Relaxed structures from a DFT study of the etch step (*Ge)(*GeH)GeF2 + HCl(g) → (*Ge)GeClF2 + *GeH2 (HCl breaking the Ge-Ge chain bond; once the site has reacted with 1 HF) on Ge(110), with one H on each top Ge atom

They can include metastable forms, forms that only their symmetry keeps from distorting, and reference structures, such as a clean host or a free molecule. Many lattices were held, and may come from another functional. Learned potentials proposed many of the starting structures, and made any amorphous part.

A slab (2 F, 60 Ge and 24 H atoms), relaxed in r2SCAN+rVV10 with the first 24 atoms held:
86
Lattice="11.9997 0 0 0 11.3135 0 0 0 27.5" pbc="T T F"
H 2 0.518 6
H 6 0.518 6
H 10 0.518 6
H 0 3.724 6
H 4 3.724 6
H 8 3.724 6
H 2 6.175 6
H 6 6.175 6
H 10 6.175 6
H 0 9.381 6
H 4 9.381 6
H 8 9.381 6
Ge 2 1.414 7.253
Ge 6 1.414 7.253
Ge 10 1.414 7.253
Ge 0 2.828 7.253
Ge 4 2.828 7.253
Ge 8 2.828 7.253
Ge 2 7.071 7.253
Ge 6 7.071 7.253
Ge 10 7.071 7.253
Ge 0 8.485 7.253
Ge 4 8.485 7.253
Ge 8 8.485 7.253
Ge 6.001 -0.001 9.24
Ge 9.995 0.006 9.237
Ge 0.001 4.235 9.233
Ge 4 4.239 9.244
Ge 7.997 4.241 9.244
Ge 1.996 5.656 9.236
Ge 5.998 5.655 9.236
Ge 10.004 5.65 9.231
Ge 4.003 9.903 9.234
Ge 8.004 9.899 9.242
Ge 11.991 9.909 9.231
Ge 2.001 11.308 9.236
Ge 2.006 1.395 11.237
Ge 6.005 1.408 11.246
Ge 10 1.403 11.245
Ge 0.01 2.812 11.222
Ge 3.993 2.82 11.243
Ge 8.004 2.819 11.242
Ge 1.978 7.108 11.202
Ge 6.008 7.075 11.223
Ge 10.012 7.057 11.225
Ge 4 8.486 11.224
Ge 8.02 8.474 11.234
Ge 11.987 8.521 11.237
Ge 0.024 4.23 13.2
Ge 7.97 4.235 13.235
Ge 3.959 4.302 13.182
Ge 10.011 5.607 13.197
Ge 1.971 5.716 13.187
Ge 5.98 5.662 13.21
Ge 0.004 9.935 13.25
Ge 6.01 11.212 13.182
Ge 2.034 0.019 13.263
Ge 9.989 0.013 13.263
Ge 8.041 9.826 13.274
Ge 3.986 9.855 13.25
Ge 2.055 1.458 15.242
Ge 10.037 1.461 15.235
Ge 0.037 2.82 15.184
Ge 5.992 7.038 15.211
Ge 10.037 7 15.172
Ge 1.978 7.112 15.196
Ge 4.008 8.448 15.239
Ge 8.034 8.351 15.244
Ge 11.974 8.475 15.196
Ge 6.44 1.02 15.311
Ge 8.044 2.879 15.273
Ge 3.677 3.265 15.351
H 5.056 3.068 16.001
H 2.987 4.334 16.223
F 7.512 11.21 16.155
F 5.099 0.754 16.419
H 0.036 3.748 16.424
H 5.958 6.094 16.44
H 10.098 6.089 16.423
H 2.058 0.582 16.513
H 10.09 0.584 16.503
H 7.978 3.76 16.532
H 1.918 6.215 16.454
H 4.017 9.37 16.479
H 11.934 9.352 16.471
H 8.112 9.098 16.581

A slab (1 Cl, 2 F, 60 Ge and 25 H atoms), relaxed in r2SCAN+rVV10 with the first 24 atoms held:
88
Lattice="11.9997 0 0 0 11.3135 0 0 0 27.5" pbc="T T F"
H 2 0.518 6
H 6 0.518 6
H 10 0.518 6
H 0 3.724 6
H 4 3.724 6
H 8 3.724 6
H 2 6.175 6
H 6 6.175 6
H 10 6.175 6
H 0 9.381 6
H 4 9.381 6
H 8 9.381 6
Ge 2 1.414 7.253
Ge 6 1.414 7.253
Ge 10 1.414 7.253
Ge 0 2.828 7.253
Ge 4 2.828 7.253
Ge 8 2.828 7.253
Ge 2 7.071 7.253
Ge 6 7.071 7.253
Ge 10 7.071 7.253
Ge 0 8.485 7.253
Ge 4 8.485 7.253
Ge 8 8.485 7.253
Ge 9.994 0.007 9.24
Ge 0.005 4.237 9.235
Ge 4.006 4.243 9.236
Ge 8.002 4.239 9.246
Ge 2.001 5.658 9.236
Ge 6.005 5.657 9.236
Ge 10.006 5.652 9.233
Ge 4.002 9.905 9.232
Ge 8.004 9.898 9.245
Ge 11.988 9.909 9.231
Ge 1.998 11.307 9.233
Ge 6.001 11.312 9.241
Ge 2.001 1.394 11.233
Ge 0.007 2.812 11.224
Ge 3.989 2.82 11.228
Ge 8.002 2.814 11.245
Ge 1.981 7.115 11.198
Ge 6.014 7.077 11.223
Ge 10.013 7.058 11.229
Ge 4.006 8.487 11.22
Ge 8.021 8.48 11.242
Ge 11.988 8.521 11.236
Ge 5.999 1.407 11.25
Ge 10.001 1.397 11.254
Ge 0.026 4.232 13.202
Ge 7.966 4.237 13.235
Ge 3.945 4.311 13.154
Ge 10.011 5.608 13.201
Ge 1.965 5.726 13.183
Ge 5.972 5.662 13.21
Ge 3.985 9.852 13.249
Ge 6.002 11.223 13.202
Ge 2.031 0.01 13.255
Ge 9.992 0.004 13.274
Ge 8.031 9.827 13.29
Ge 0.004 9.921 13.255
Ge 2.079 1.448 15.233
Ge 10.076 1.457 15.245
Ge 0.07 2.826 15.188
Ge 5.983 7.026 15.218
Ge 10.029 6.997 15.18
Ge 1.979 7.1 15.205
Ge 4.004 8.444 15.239
Ge 11.974 8.462 15.205
Ge 6.459 1.023 15.343
Ge 8.077 2.866 15.266
Ge 3.731 3.224 15.299
Ge 8.022 8.341 15.253
H 5.17 2.969 15.787
F 7.574 11.205 16.125
H 3.166 4.271 16.279
H 0.07 3.747 16.434
H 5.946 6.078 16.443
H 10.086 6.081 16.428
H 1.935 6.182 16.447
H 2.092 0.584 16.511
H 10.124 0.592 16.52
F 5.184 0.752 16.523
H 8.009 3.759 16.527
H 11.932 9.348 16.474
H 4.015 9.37 16.474
H 8.094 9.081 16.595
H 6.595 3.446 18.068
Cl 5.661 3.83 18.858

A slab (1 Cl, 2 F, 60 Ge and 25 H atoms), relaxed in r2SCAN+rVV10 with the first 24 atoms held:
88
Lattice="11.9997 0 0 0 11.3135 0 0 0 27.5" pbc="T T F"
H 2 0.518 6
H 6 0.518 6
H 10 0.518 6
H 0 3.724 6
H 4 3.724 6
H 8 3.724 6
H 2 6.175 6
H 6 6.175 6
H 10 6.175 6
H 0 9.381 6
H 4 9.381 6
H 8 9.381 6
Ge 2 1.414 7.253
Ge 6 1.414 7.253
Ge 10 1.414 7.253
Ge 0 2.828 7.253
Ge 4 2.828 7.253
Ge 8 2.828 7.253
Ge 2 7.071 7.253
Ge 6 7.071 7.253
Ge 10 7.071 7.253
Ge 0 8.485 7.253
Ge 4 8.485 7.253
Ge 8 8.485 7.253
Ge 0.002 4.238 9.234
Ge 4.008 4.236 9.235
Ge 7.993 4.235 9.236
Ge 2.005 5.657 9.233
Ge 6.001 5.661 9.24
Ge 9.998 5.655 9.231
Ge -0.001 9.922 9.216
Ge 4.008 9.899 9.249
Ge 7.99 9.899 9.249
Ge 2.009 11.305 9.228
Ge 9.989 11.306 9.228
Ge 5.999 0.009 9.276
Ge 2.003 1.371 11.238
Ge 9.993 1.37 11.239
Ge 3.986 2.803 11.222
Ge 8.01 2.804 11.223
Ge 11.998 2.777 11.197
Ge 1.985 7.123 11.187
Ge 6.001 7.08 11.233
Ge 10.018 7.121 11.183
Ge 0 8.539 11.21
Ge 5.997 1.403 11.336
Ge 4.009 8.507 11.266
Ge 7.995 8.505 11.263
Ge 0 4.21 13.149
Ge 3.944 4.316 13.117
Ge 8.06 4.316 13.119
Ge 1.938 5.68 13.124
Ge 10.062 5.681 13.122
Ge 6.002 5.639 13.197
Ge 8.013 9.833 13.346
Ge 11.996 9.889 13.255
Ge 2.007 11.294 13.265
Ge 9.986 11.295 13.268
Ge 3.98 9.835 13.352
Ge 5.997 11.247 13.364
H 5.051 2.299 15.141
H 6.957 2.307 15.124
Ge 1.953 1.439 15.216
Ge 10.05 1.444 15.218
Ge 0.002 2.848 15.162
Ge 3.711 3.074 15.167
Ge 8.292 3.077 15.167
Ge 1.947 6.974 15.161
Ge 5.996 6.967 15.223
Ge 10.044 6.977 15.159
Ge 11.996 8.418 15.202
Ge 3.962 8.299 15.275
Ge 8.028 8.302 15.271
Ge 6.012 0.718 15.812
F 4.622 11.061 16.302
F 7.441 11.093 16.254
H 0.002 3.772 16.403
H 3.723 3.975 16.412
H 8.258 3.974 16.407
H 1.874 6.013 16.372
H 5.998 6.001 16.433
H 10.117 6.02 16.374
H 1.978 0.628 16.525
H 10.036 0.633 16.526
H 11.995 9.298 16.474
H 3.859 9.009 16.631
H 8.123 9.014 16.627
Cl 6.031 1.898 17.669

A slab (1 Cl, 2 F, 60 Ge and 25 H atoms), relaxed in r2SCAN+rVV10 with the first 24 atoms held:
88
Lattice="11.9997 0 0 0 11.3135 0 0 0 27.5" pbc="T T F"
H 2 0.518 6
H 6 0.518 6
H 10 0.518 6
H 0 3.724 6
H 4 3.724 6
H 8 3.724 6
H 2 6.175 6
H 6 6.175 6
H 10 6.175 6
H 0 9.381 6
H 4 9.381 6
H 8 9.381 6
Ge 2 1.414 7.253
Ge 6 1.414 7.253
Ge 10 1.414 7.253
Ge 0 2.828 7.253
Ge 4 2.828 7.253
Ge 8 2.828 7.253
Ge 2 7.071 7.253
Ge 6 7.071 7.253
Ge 10 7.071 7.253
Ge 0 8.485 7.253
Ge 4 8.485 7.253
Ge 8 8.485 7.253
Ge 9.993 0.007 9.24
Ge 0 4.236 9.235
Ge 4.004 4.243 9.232
Ge 7.999 4.236 9.247
Ge 1.997 5.657 9.234
Ge 6.005 5.659 9.239
Ge 10.002 5.651 9.234
Ge 4.007 9.905 9.232
Ge 8.004 9.897 9.248
Ge 11.986 9.91 9.227
Ge 2 11.302 9.23
Ge 6.004 0.002 9.25
Ge 2.002 1.391 11.228
Ge 0.006 2.809 11.222
Ge 3.99 2.818 11.22
Ge 8.005 2.811 11.246
Ge 1.977 7.124 11.188
Ge 6.016 7.078 11.229
Ge 10.005 7.057 11.229
Ge 4.008 8.491 11.224
Ge 11.98 8.52 11.229
Ge 6.001 1.407 11.27
Ge 10.001 1.392 11.258
Ge 8.019 8.488 11.253
Ge 3.93 4.333 13.124
Ge 2.023 0.001 13.246
Ge 0.023 4.238 13.194
Ge 7.972 4.223 13.239
Ge 10.005 5.608 13.201
Ge 1.954 5.738 13.168
Ge 5.978 5.654 13.21
Ge 6.003 11.231 13.237
Ge 9.998 0.009 13.287
Ge 8.034 9.833 13.308
Ge 0.002 9.91 13.253
Ge 3.985 9.853 13.258
Ge 2.062 1.447 15.214
Ge 0.076 2.847 15.187
Ge 3.765 3.162 15.216
Ge 5.986 7.019 15.218
Ge 10.034 6.988 15.187
Ge 1.984 7.086 15.204
Ge 4.006 8.435 15.241
Ge 11.979 8.452 15.207
Ge 10.093 1.467 15.255
Ge 8.116 2.892 15.292
Ge 8.026 8.335 15.265
Ge 6.496 1.053 15.366
H 5.242 2.748 15.451
F 7.619 11.206 16.108
H 0.092 3.768 16.432
H 3.455 4.15 16.355
H 1.949 6.142 16.428
H 5.944 6.072 16.443
H 10.099 6.068 16.431
H 2.101 0.598 16.502
H 10.156 0.603 16.53
H 8.042 3.797 16.53
H 11.943 9.342 16.474
H 4.015 9.358 16.481
F 5.276 0.736 16.639
H 8.087 9.069 16.611
H 5.39 1.908 17.993
Cl 5.612 2.958 18.72

A slab (1 Cl, 2 F, 60 Ge and 25 H atoms), relaxed in r2SCAN+rVV10 with the first 24 atoms held:
88
Lattice="11.9997 0 0 0 11.3135 0 0 0 27.5" pbc="T T F"
H 2 0.518 6
H 6 0.518 6
H 10 0.518 6
H 0 3.724 6
H 4 3.724 6
H 8 3.724 6
H 2 6.175 6
H 6 6.175 6
H 10 6.175 6
H 0 9.381 6
H 4 9.381 6
H 8 9.381 6
Ge 2 1.414 7.253
Ge 6 1.414 7.253
Ge 10 1.414 7.253
Ge 0 2.828 7.253
Ge 4 2.828 7.253
Ge 8 2.828 7.253
Ge 2 7.071 7.253
Ge 6 7.071 7.253
Ge 10 7.071 7.253
Ge 0 8.485 7.253
Ge 4 8.485 7.253
Ge 8 8.485 7.253
Ge 9.993 0.005 9.239
Ge 0.004 4.235 9.233
Ge 4.004 4.242 9.244
Ge 8 4.242 9.243
Ge 1.997 5.657 9.237
Ge 6.003 5.659 9.238
Ge 10.007 5.65 9.231
Ge 4.001 9.902 9.233
Ge 8.003 9.897 9.244
Ge 11.989 9.908 9.231
Ge 1.999 11.307 9.235
Ge 5.999 11.311 9.239
Ge 2.004 1.396 11.236
Ge 6.001 1.406 11.245
Ge 0.007 2.811 11.22
Ge 3.992 2.822 11.244
Ge 8.001 2.815 11.237
Ge 1.977 7.108 11.204
Ge 6.007 7.08 11.226
Ge 10.013 7.056 11.226
Ge 3.997 8.487 11.222
Ge 8.022 8.475 11.239
Ge 11.987 8.524 11.24
Ge 9.998 1.4 11.25
Ge 0.025 4.224 13.2
Ge 7.963 4.231 13.228
Ge 3.956 4.3 13.187
Ge 10.009 5.598 13.192
Ge 1.969 5.714 13.189
Ge 5.976 5.663 13.21
Ge 3.982 9.854 13.249
Ge 6.008 11.21 13.182
Ge 2.034 0.023 13.265
Ge 9.987 0.026 13.283
Ge 8.043 9.829 13.279
Ge 0.001 9.941 13.253
Ge 2.06 1.459 15.247
Ge 0.046 2.825 15.189
Ge 5.983 7.034 15.215
Ge 10.031 7.009 15.155
Ge 1.972 7.107 15.201
Ge 4.001 8.447 15.239
Ge 8.022 8.352 15.25
Ge 11.975 8.478 15.197
Ge 6.444 1.019 15.307
Ge 10.035 1.481 15.263
Ge 8.033 2.888 15.273
Ge 3.682 3.265 15.36
H 5.065 3.065 16
F 7.524 11.207 16.14
H 2.998 4.334 16.238
F 5.111 0.747 16.423
H 0.079 3.775 16.411
H 5.954 6.092 16.444
H 10.097 6.094 16.416
H 2.064 0.581 16.515
H 10.086 0.603 16.528
H 7.926 3.784 16.515
H 1.907 6.21 16.458
H 11.922 9.348 16.476
H 4.011 9.371 16.477
H 8.111 9.095 16.589
H 10.142 4.809 17.818
Cl 10.052 3.932 18.754

A slab (1 Cl, 2 F, 60 Ge and 25 H atoms), relaxed in r2SCAN+rVV10 with the first 24 atoms held:
88
Lattice="11.9997 0 0 0 11.3135 0 0 0 27.5" pbc="T T F"
H 2 0.518 6
H 6 0.518 6
H 10 0.518 6
H 0 3.724 6
H 4 3.724 6
H 8 3.724 6
H 2 6.175 6
H 6 6.175 6
H 10 6.175 6
H 0 9.381 6
H 4 9.381 6
H 8 9.381 6
Ge 2 1.414 7.253
Ge 6 1.414 7.253
Ge 10 1.414 7.253
Ge 0 2.828 7.253
Ge 4 2.828 7.253
Ge 8 2.828 7.253
Ge 2 7.071 7.253
Ge 6 7.071 7.253
Ge 10 7.071 7.253
Ge 0 8.485 7.253
Ge 4 8.485 7.253
Ge 8 8.485 7.253
Ge 6.002 0.002 9.249
Ge 9.991 0.006 9.238
Ge 0.001 4.237 9.233
Ge 4.005 4.244 9.233
Ge 7.999 4.236 9.248
Ge 1.998 5.658 9.236
Ge 6.005 5.659 9.238
Ge 10.002 5.651 9.233
Ge 4.005 9.903 9.234
Ge 8.002 9.898 9.246
Ge 11.986 9.91 9.228
Ge 1.999 11.303 9.23
Ge 2.003 1.39 11.227
Ge 0.007 2.808 11.218
Ge 3.99 2.817 11.22
Ge 8.005 2.812 11.249
Ge 1.978 7.121 11.193
Ge 6.017 7.078 11.228
Ge 10.005 7.059 11.228
Ge 4.009 8.489 11.226
Ge 8.019 8.488 11.25
Ge 11.981 8.52 11.231
Ge 6.002 1.407 11.265
Ge 10 1.394 11.252
Ge 3.934 4.324 13.129
Ge 2.024 0.003 13.246
Ge 0.021 4.235 13.189
Ge 7.97 4.225 13.242
Ge 10.004 5.607 13.197
Ge 1.956 5.73 13.172
Ge 5.976 5.652 13.205
Ge 6.002 11.231 13.231
Ge 9.996 0.011 13.278
Ge 8.035 9.832 13.304
Ge 0.001 9.916 13.25
Ge 3.985 9.853 13.259
Ge 2.063 1.447 15.213
Ge 10.085 1.465 15.246
Ge 0.071 2.839 15.179
Ge 3.753 3.179 15.235
Ge 5.985 7.014 15.214
Ge 10.034 6.99 15.18
Ge 1.98 7.088 15.202
Ge 4.006 8.431 15.239
Ge 11.978 8.458 15.202
Ge 8.106 2.892 15.294
Ge 8.024 8.333 15.259
Ge 6.496 1.045 15.363
H 5.218 2.8 15.553
F 7.618 11.207 16.113
H 3.369 4.187 16.334
H 0.085 3.763 16.421
H 5.944 6.065 16.437
H 10.104 6.074 16.426
H 1.941 6.16 16.437
H 2.09 0.591 16.498
H 10.155 0.598 16.517
H 8.04 3.786 16.54
H 4.017 9.349 16.481
H 11.943 9.341 16.472
F 5.265 0.722 16.619
H 8.082 9.066 16.605
H 5.361 1.872 18.014
Cl 5.559 2.899 18.779

A slab (1 Cl, 2 F, 60 Ge and 25 H atoms), relaxed in r2SCAN+rVV10 with the first 24 atoms held:
88
Lattice="11.9997 0 0 0 11.3135 0 0 0 27.5" pbc="T T F"
H 2 0.518 6
H 6 0.518 6
H 10 0.518 6
H 0 3.724 6
H 4 3.724 6
H 8 3.724 6
H 2 6.175 6
H 6 6.175 6
H 10 6.175 6
H 0 9.381 6
H 4 9.381 6
H 8 9.381 6
Ge 2 1.414 7.253
Ge 6 1.414 7.253
Ge 10 1.414 7.253
Ge 0 2.828 7.253
Ge 4 2.828 7.253
Ge 8 2.828 7.253
Ge 2 7.071 7.253
Ge 6 7.071 7.253
Ge 10 7.071 7.253
Ge 0 8.485 7.253
Ge 4 8.485 7.253
Ge 8 8.485 7.253
Ge 9.988 0.008 9.236
Ge 0.001 4.237 9.232
Ge 4.006 4.241 9.233
Ge 7.999 4.235 9.248
Ge 10.002 5.649 9.232
Ge 1.999 5.656 9.232
Ge 6.005 5.658 9.239
Ge 4.007 9.903 9.235
Ge 8 9.898 9.248
Ge 11.982 9.914 9.226
Ge 2 11.302 9.23
Ge 6 0.006 9.254
Ge 2.006 1.393 11.225
Ge 0.008 2.807 11.216
Ge 3.991 2.825 11.226
Ge 8.005 2.81 11.249
Ge 1.974 7.135 11.175
Ge 6.018 7.075 11.231
Ge 10.005 7.053 11.227
Ge 4.011 8.49 11.227
Ge 8.022 8.484 11.25
Ge 11.975 8.521 11.224
Ge 6.002 1.407 11.28
Ge 10.002 1.392 11.252
Ge 3.907 4.372 13.11
Ge 0.019 4.233 13.188
Ge 10 5.6 13.196
Ge 5.983 5.651 13.214
Ge 1.929 5.758 13.155
Ge 6.022 11.224 13.247
Ge 2.027 11.308 13.238
Ge 10.01 0.004 13.276
Ge 7.972 4.207 13.251
Ge 8.047 9.829 13.301
Ge 0.009 9.901 13.252
Ge 3.998 9.856 13.258
H 5.263 2.584 15.037
Ge 3.8 3.106 15.145
Ge 2.061 1.436 15.205
Ge 10.107 1.453 15.246
Ge 0.081 2.843 15.183
Ge 5.998 7.026 15.216
Ge 10.046 6.978 15.182
Ge 1.993 7.082 15.203
Ge 4.013 8.435 15.239
Ge 11.987 8.448 15.214
Ge 8.123 2.862 15.301
Ge 8.045 8.331 15.257
Ge 6.452 1.069 15.374
F 7.546 11.184 16.178
H 0.097 3.764 16.427
H 3.794 3.977 16.416
H 1.972 6.111 16.408
H 5.961 6.087 16.447
H 10.104 6.06 16.428
H 2.122 0.6 16.499
H 10.186 0.563 16.502
H 8.06 3.777 16.533
H 11.941 9.34 16.477
H 4.016 9.356 16.481
F 5.243 0.839 16.635
H 8.118 9.06 16.605
H 7.906 0.441 17.842
Cl 8.233 1.16 18.87

A slab (1 Cl, 2 F, 60 Ge and 25 H atoms), relaxed in r2SCAN+rVV10 with the first 24 atoms held:
88
Lattice="11.9997 0 0 0 11.3135 0 0 0 27.5" pbc="T T F"
H 2 0.518 6
H 6 0.518 6
H 10 0.518 6
H 0 3.724 6
H 4 3.724 6
H 8 3.724 6
H 2 6.175 6
H 6 6.175 6
H 10 6.175 6
H 0 9.381 6
H 4 9.381 6
H 8 9.381 6
Ge 2 1.414 7.253
Ge 6 1.414 7.253
Ge 10 1.414 7.253
Ge 0 2.828 7.253
Ge 4 2.828 7.253
Ge 8 2.828 7.253
Ge 2 7.071 7.253
Ge 6 7.071 7.253
Ge 10 7.071 7.253
Ge 0 8.485 7.253
Ge 4 8.485 7.253
Ge 8 8.485 7.253
Ge 9.986 0.003 9.232
Ge 4.012 4.237 9.231
Ge 11.997 4.235 9.228
Ge 2 5.649 9.224
Ge 9.995 5.649 9.231
Ge 6.006 5.658 9.24
Ge 4.008 9.904 9.238
Ge 7.996 9.904 9.242
Ge 11.989 9.921 9.217
Ge 2.004 11.303 9.222
Ge 6.001 0.011 9.292
Ge 7.991 4.225 9.255
Ge 2.008 1.386 11.216
Ge 9.99 1.38 11.246
Ge 3.986 2.827 11.23
Ge 11.997 2.78 11.19
Ge 1.97 7.123 11.165
Ge 6.011 7.071 11.236
Ge 10.015 7.087 11.203
Ge 4.005 8.481 11.221
Ge 8.006 8.489 11.235
Ge 11.984 8.536 11.211
Ge 8.012 2.82 11.276
Ge 5.999 1.421 11.359
Ge 0.007 4.216 13.133
Ge 3.932 4.348 13.12
Ge 1.928 5.692 13.101
Ge 8.015 4.274 13.231
Ge 10.033 5.639 13.15
Ge 5.99 5.663 13.226
Ge 0 9.91 13.242
Ge 2.013 11.311 13.231
Ge 9.995 0.012 13.284
Ge 3.94 9.796 13.29
Ge 8.066 9.798 13.317
Ge 6.001 11.137 13.321
H 5.238 2.306 14.959
Ge 0.063 2.853 15.132
Ge 3.888 3.017 15.113
Ge 1.925 6.974 15.137
Ge 2.04 1.465 15.173
Ge 10.081 1.482 15.239
Ge 10.072 6.98 15.157
Ge 0.001 8.442 15.182
Ge 5.981 7.023 15.251
Ge 3.91 8.33 15.255
Ge 8.061 8.305 15.269
Ge 8.316 3.139 15.36
Ge 6.14 0.189 15.863
H 6.966 2.638 15.872
H 1.857 6.01 16.346
F 7.798 0.281 16.426
H 0.082 3.784 16.369
H 3.937 3.894 16.376
H 8.768 4.217 16.356
H 10.185 6.071 16.402
F 5.915 9.835 16.381
H 2.05 0.609 16.457
H 10.227 0.637 16.517
H 5.976 6.044 16.452
H 8.253 9.138 16.544
H 3.654 9.194 16.503
H 0.008 9.312 16.461
Cl 5.077 1.089 17.526

A slab (1 Cl, 2 F, 60 Ge and 25 H atoms), relaxed in r2SCAN+rVV10 with the first 24 atoms held:
88
Lattice="11.9997 0 0 0 11.3135 0 0 0 27.5" pbc="T T F"
H 2 0.518 6
H 6 0.518 6
H 10 0.518 6
H 0 3.724 6
H 4 3.724 6
H 8 3.724 6
H 2 6.175 6
H 6 6.175 6
H 10 6.175 6
H 0 9.381 6
H 4 9.381 6
H 8 9.381 6
Ge 2 1.414 7.253
Ge 6 1.414 7.253
Ge 10 1.414 7.253
Ge 0 2.828 7.253
Ge 4 2.828 7.253
Ge 8 2.828 7.253
Ge 2 7.071 7.253
Ge 6 7.071 7.253
Ge 10 7.071 7.253
Ge 0 8.485 7.253
Ge 4 8.485 7.253
Ge 8 8.485 7.253
Ge 9.993 0 9.231
Ge 4.015 4.231 9.241
Ge 7.988 4.226 9.242
Ge 11.994 4.236 9.229
Ge 2.001 5.639 9.222
Ge 6.005 5.66 9.241
Ge 9.992 5.654 9.233
Ge 0.002 9.923 9.216
Ge 4.009 9.905 9.235
Ge 7.997 9.907 9.243
Ge 2.012 11.309 9.221
Ge 6.003 0.013 9.299
Ge 2.008 1.386 11.219
Ge 9.988 1.386 11.239
Ge 3.992 2.823 11.249
Ge 11.998 2.781 11.19
Ge 1.978 7.091 11.176
Ge 6.008 7.075 11.236
Ge 10.023 7.117 11.191
Ge 0.009 8.53 11.204
Ge 3.997 8.468 11.206
Ge 7.998 8.507 11.246
Ge 8.009 2.832 11.26
Ge 5.997 1.414 11.383
Ge 0.02 4.213 13.139
Ge 1.964 5.664 13.127
Ge 10.081 5.68 13.133
Ge 3.978 4.312 13.17
Ge 8.069 4.347 13.169
Ge 6.012 5.678 13.233
Ge -0.001 9.89 13.24
Ge 2.005 11.303 13.229
Ge 10.01 0.005 13.267
Ge 3.917 9.77 13.269
Ge 8.053 9.829 13.332
Ge 5.949 11.124 13.368
H 6.986 1.966 14.601
Ge 0.054 2.851 15.141
Ge 8.127 2.875 15.068
Ge 2.029 1.453 15.177
Ge 10.081 1.473 15.214
Ge 3.832 3.072 15.235
Ge 1.93 6.966 15.157
Ge 10.069 6.976 15.162
Ge 3.914 8.326 15.246
Ge 0.004 8.433 15.198
Ge 6 7.046 15.258
Ge 8.081 8.334 15.272
H 5.244 2.509 15.435
Ge 5.935 0.135 15.976
H 1.973 0.578 16.445
H 7.706 3.533 16.384
H 0.077 3.775 16.381
H 3.559 4.039 16.403
H 1.855 6.022 16.379
H 10.131 6.01 16.372
H 10.107 0.628 16.5
H 5.989 6.072 16.463
H 3.678 9.233 16.469
H 8.313 9.187 16.53
H 0.016 9.316 16.468
F 6.004 9.77 16.51
F 7.519 0.555 16.609
Cl 4.695 0.833 17.623

A slab (1 Cl, 2 F, 60 Ge and 25 H atoms), relaxed in r2SCAN+rVV10 with the first 24 atoms held:
88
Lattice="11.9997 0 0 0 11.3135 0 0 0 27.5" pbc="T T F"
H 2 0.518 6
H 6 0.518 6
H 10 0.518 6
H 0 3.724 6
H 4 3.724 6
H 8 3.724 6
H 2 6.175 6
H 6 6.175 6
H 10 6.175 6
H 0 9.381 6
H 4 9.381 6
H 8 9.381 6
Ge 2 1.414 7.253
Ge 6 1.414 7.253
Ge 10 1.414 7.253
Ge 0 2.828 7.253
Ge 4 2.828 7.253
Ge 8 2.828 7.253
Ge 2 7.071 7.253
Ge 6 7.071 7.253
Ge 10 7.071 7.253
Ge 0 8.485 7.253
Ge 4 8.485 7.253
Ge 8 8.485 7.253
Ge 2.005 0.001 9.231
Ge 9.994 0.005 9.234
Ge 4.014 4.231 9.234
Ge 11.997 4.238 9.228
Ge 2.003 5.645 9.228
Ge 9.992 5.643 9.23
Ge 6.004 5.656 9.239
Ge 4.006 9.911 9.225
Ge 7.998 9.911 9.229
Ge 11.997 9.917 9.224
Ge 6.002 0.015 9.304
Ge 7.986 4.22 9.256
Ge 2.012 1.406 11.225
Ge 9.991 1.402 11.239
Ge 0 2.801 11.2
Ge 4.008 2.834 11.241
Ge 1.981 7.095 11.192
Ge 6.011 7.07 11.234
Ge 10.022 7.08 11.203
Ge 4.005 8.475 11.186
Ge 8.01 8.481 11.199
Ge 11.995 8.518 11.214
Ge 7.995 2.824 11.282
Ge 6 1.393 11.411
Ge 1.99 0.008 13.234
Ge 0.007 4.216 13.168
Ge 3.97 4.327 13.167
Ge 8.02 4.288 13.235
Ge 1.954 5.669 13.153
Ge 6.003 5.692 13.248
Ge 10.034 5.653 13.169
Ge 3.915 9.808 13.224
Ge 11.994 9.905 13.235
Ge 10 0.022 13.261
Ge 8.083 9.806 13.252
Ge 5.997 11.071 13.41
H 5.142 1.869 14.527
Ge 4.013 2.809 15.034
Ge 2.022 1.452 15.199
Ge 10.027 1.465 15.234
Ge 0.029 2.829 15.161
Ge 1.933 6.995 15.17
Ge 10.067 7.001 15.181
Ge 3.9 8.384 15.186
Ge 8.08 8.368 15.214
Ge 0 8.459 15.199
Ge 8.234 3.102 15.34
Ge 5.986 7.11 15.25
H 6.858 2.603 15.752
Ge 6.089 11.173 16.218
H 4.444 3.51 16.328
H 0.04 3.76 16.398
H 8.667 4.148 16.377
H 1.915 6.059 16.402
H 10.124 6.097 16.433
H 8.243 9.313 16.418
H 3.705 9.367 16.355
H 2.042 0.58 16.472
H 10.133 0.585 16.492
H 5.974 6.182 16.488
H 0.009 9.341 16.47
F 7.635 0.501 16.757
F 4.981 1.032 16.927
Cl 5.901 9.688 17.832
